Relaxed crystal structures

NaTaO2(SO4) (I4/mcm), relaxed in r2SCAN:
{"group": "I4/mcm", "cell": {"a": 16.221, "c": 7.356}, "sites": [["Na", "4a", 0, 0, 0.25], ["Na", "4d", 0, 0.5, 0], ["Na", "8e", 0.25, 0.25, 0.25], ["Ta", "16j", 0.3341, 0, 0.25], ["S", "16k", 0.1004, 0.8086, 0.5], ["O", "16l", 0.081, 0.581, 0.2986], ["O", "16k", 0.9629, 0.6705, 0.5], ["O", "32m", 0.0812, 0.7562, 0.3333], ["O", "16k", 0.0505, 0.8817, 0.5], ["O", "16k", 0.1891, 0.8204, 0.5]]}

TaO2F (P4/mbm), relaxed in r2SCAN:
{"group": "P4/mbm", "cell": {"a": 17.816, "c": 3.779}, "sites": [["Ta", "4g", 0.2064, 0.7064, 0], ["Ta", "8i", 0.1516, 0.507, 0], ["Ta", "8i", 0.4265, 0.6313, 0], ["O", "4g", 0.0584, 0.5584, 0], ["O", "8i", 0.2027, 0.6, 0], ["O", "8i", 0.3908, 0.5309, 0], ["O", "4h", 0.222, 0.722, 0.5], ["O", "8j", 0.1563, 0.4893, 0.5], ["O", "8j", 0.4167, 0.6434, 0.5], ["F", "8i", 0.3221, 0.6864, 0], ["F", "8i", 0.2559, 0.4557, 0], ["F", "4g", 0.404, 0.904, 0]]}

Ta2SbO6F3 (I222), relaxed in r2SCAN:
{"group": "I222", "cell": {"a": 10.599, "b": 18.166, "c": 7.489}, "sites": [["Ta", "8k", 0.9921, 0.2179, 0.2448], ["Sb", "8k", 0.3223, 0.1083, 0.2501], ["Ta", "8k", 0.3348, 0.1104, 0.7496], ["O", "8k", 0.9983, 0.4202, 0.2702], ["O", "8k", 0.6229, 0.2104, 0.2737], ["O", "8k", 0.6349, 0.2123, 0.7259], ["F", "8k", 0.2711, 0.0021, 0.2255], ["F", "8k", 0.1389, 0.133, 0.2694], ["F", "8k", 0.1411, 0.1351, 0.7311], ["O", "4g", 0, 0.1876, 0], ["O", "4h", 0.5, 0.71, 0], ["O", "8k", 0.3171, 0.0915, 0.4995], ["O", "8k", 0.2988, 0.114, -0.0002]]}

Ta2SbO6F3 (I222), relaxed in PBEsol:
{"group": "I222", "cell": {"a": 10.616, "b": 18.265, "c": 7.532}, "sites": [["Ta", "8k", 0.9929, 0.2182, 0.2471], ["Sb", "8k", 0.3229, 0.1083, 0.2501], ["Ta", "8k", 0.3338, 0.11, 0.7498], ["O", "8k", 0.9991, 0.421, 0.261], ["O", "8k", 0.6223, 0.2097, 0.2632], ["O", "8k", 0.6346, 0.2123, 0.7363], ["F", "8k", 0.2699, 0.0017, 0.2358], ["F", "8k", 0.1381, 0.1335, 0.2608], ["F", "8k", 0.1414, 0.136, 0.7397], ["O", "4g", 0, 0.193, 0], ["O", "4h", 0.5, 0.7053, 0], ["O", "8k", 0.3124, 0.096, 0.5001], ["O", "8k", 0.3026, 0.1089, 0.9995]]}

TaSbO4F2 (P-3m1), relaxed in r2SCAN:
{"group": "P-3m1", "cell": {"a": 10.485, "c": 7.472}, "sites": [["Ta", "6i", 0.218, 0.436, 0.2547], ["Sb", "6i", 0.2195, 0.439, 0.7449], ["O", "6i", 0.4179, 0.8358, 0.2767], ["O", "6i", 0.4268, 0.8536, 0.7189], ["O", "6i", 0.1896, 0.3792, 0.5004], ["O", "6i", 0.2175, 0.435, -0.0002], ["F", "12j", 0.2738, 0.0051, 0.2276]]}

Ta2SbO6F3 (P-3c1), relaxed in r2SCAN:
{"group": "P-3c1", "cell": {"a": 5.321, "c": 13.668}, "sites": [["Sb", "2b", 0, 0, 0], ["Ta", "4d", "1/3", "2/3", 0.1479], ["O", "12g", 0.0791, 0.3292, 0.0837], ["F", "6f", 0.565, 0, 0.25]]}

Ta2SbO6F3 (C2), relaxed in r2SCAN:
{"group": "C2", "cell": {"a": 9.413, "b": 5.443, "c": 13.42, "beta": 90.43}, "sites": [["Sb", "4c", -0.0058, 0.985, 0.7499], ["Ta", "4c", 0.3109, 0.0287, 0.9168], ["Ta", "4c", 0.3211, 0.0484, 0.4163], ["F", "2a", 0, 0.5448, 0], ["F", "2b", 0, 0.4433, 0.5], ["F", "4c", 0.4531, 0.7848, 0.8316], ["F", "4c", 0.3983, 0.7312, 0.3311], ["O", "4c", 0.215, 0.2211, 0.0058], ["O", "4c", 0.2682, 0.2792, 0.5075], ["O", "4c", 0.1657, 0.9538, 0.8272], ["O", "4c", 0.3906, 0.2857, 0.8405], ["O", "4c", 0.1712, 0.0786, 0.326], ["O", "4c", 0.4553, 0.2336, 0.3421]]}

TaSbO4F2 (C2/m), relaxed in r2SCAN:
{"group": "I2/m", "cell": {"a": 18.067, "b": 10.518, "c": 7.444, "beta": 89.99}, "sites": [["Ta", "4i", 0.2204, 0, 0.2447], ["Ta", "8j", 0.1126, 0.3292, 0.7495], ["Sb", "4i", 0.2141, 0, 0.7564], ["Sb", "8j", 0.1072, 0.3278, 0.25], ["O", "4i", 0.4261, 0, 0.2835], ["O", "4i", 0.4153, 0, 0.7219], ["O", "8j", 0.2113, 0.6305, 0.2818], ["O", "8j", 0.2122, 0.6331, 0.7168], ["O", "4i", 0.1852, 0, 0.0005], ["O", "4i", 0.2192, 0, 0.5023], ["O", "8j", 0.0879, 0.3189, 0.5006], ["O", "8j", 0.1169, 0.2927, 1.0005], ["F", "8j", 0.0013, 0.2704, 0.2194], ["F", "8j", 0.1335, 0.1407, 0.2779], ["F", "8j", 0.1337, 0.1307, 0.7225]]}

TaSbO4F2 (C2), relaxed in r2SCAN:
{"group": "C2", "cell": {"a": 9.17, "b": 5.183, "c": 9.656, "beta": 109.7}, "sites": [["Sb", "4c", 0.8606, 0.496, 0.1228], ["Ta", "4c", 0.1112, 0.0039, 0.3454], ["O", "4c", 0.8097, 0.191, 0.0036], ["O", "4c", 0.747, 0.4011, 0.2523], ["O", "4c", 0.9466, 0.7962, 0.2455], ["O", "4c", 0.0434, 0.3114, 0.2485], ["F", "2a", 0, 0.6063, 0], ["F", "2b", 0, 0.0773, 0.5], ["F", "4c", 0.7119, 0.2164, 0.5014]]}

TaSbO4F2 (P32), relaxed in r2SCAN:
{"group": "P3_2", "cell": {"a": 5.367, "c": 13.429}, "sites": [["Sb", "3a", 0.6271, -0.0157, 0], ["Ta", "3a", -0.0191, 0.6181, 0.1674], ["O", "3a", 0.7613, 0.3269, 0.0788], ["O", "3a", 0.3269, 0.7675, 0.0919], ["O", "3a", 0.0774, 0.4213, 0.259], ["O", "3a", 0.6643, 0.5903, 0.2436], ["F", "3a", 0.9059, 0.9174, 0.0819], ["F", "3a", 0.2313, 0.0158, 0.2512]]}

TaSbO4F2 (P-1), relaxed in r2SCAN:
{"group": "P-1", "cell": {"a": 7.733, "b": 7.734, "c": 7.366, "alpha": 88.42, "beta": 88.52, "gamma": 88.64}, "sites": [["Ta", "2i", 0.2354, 0.2268, 0], ["Ta", "2i", 0.7731, 0.2355, 0.4928], ["Sb", "2i", 0.7525, 0.2442, 0.007], ["Sb", "2i", 0.2439, 0.247, 0.5001], ["O", "2i", -0.0006, 0.2113, 0.044], ["O", "2i", 0.2967, -0.0016, 0.9557], ["O", "2i", 0.0022, 0.2959, 0.4553], ["O", "2i", 0.2124, 0.0006, 0.5436], ["O", "2i", 0.3003, 0.2216, 0.2504], ["O", "2i", 0.2219, 0.3002, 0.7494], ["O", "2i", 0.7006, 0.3009, 0.2511], ["O", "2i", 0.778, 0.2225, 0.7518], ["F", "2i", 0.5019, 0.2993, 0.9588], ["F", "2i", 0.214, 0.5021, 0.0418], ["F", "2i", 0.4978, 0.2149, 0.5444], ["F", "2i", 0.2994, 0.4984, 0.4579]]}
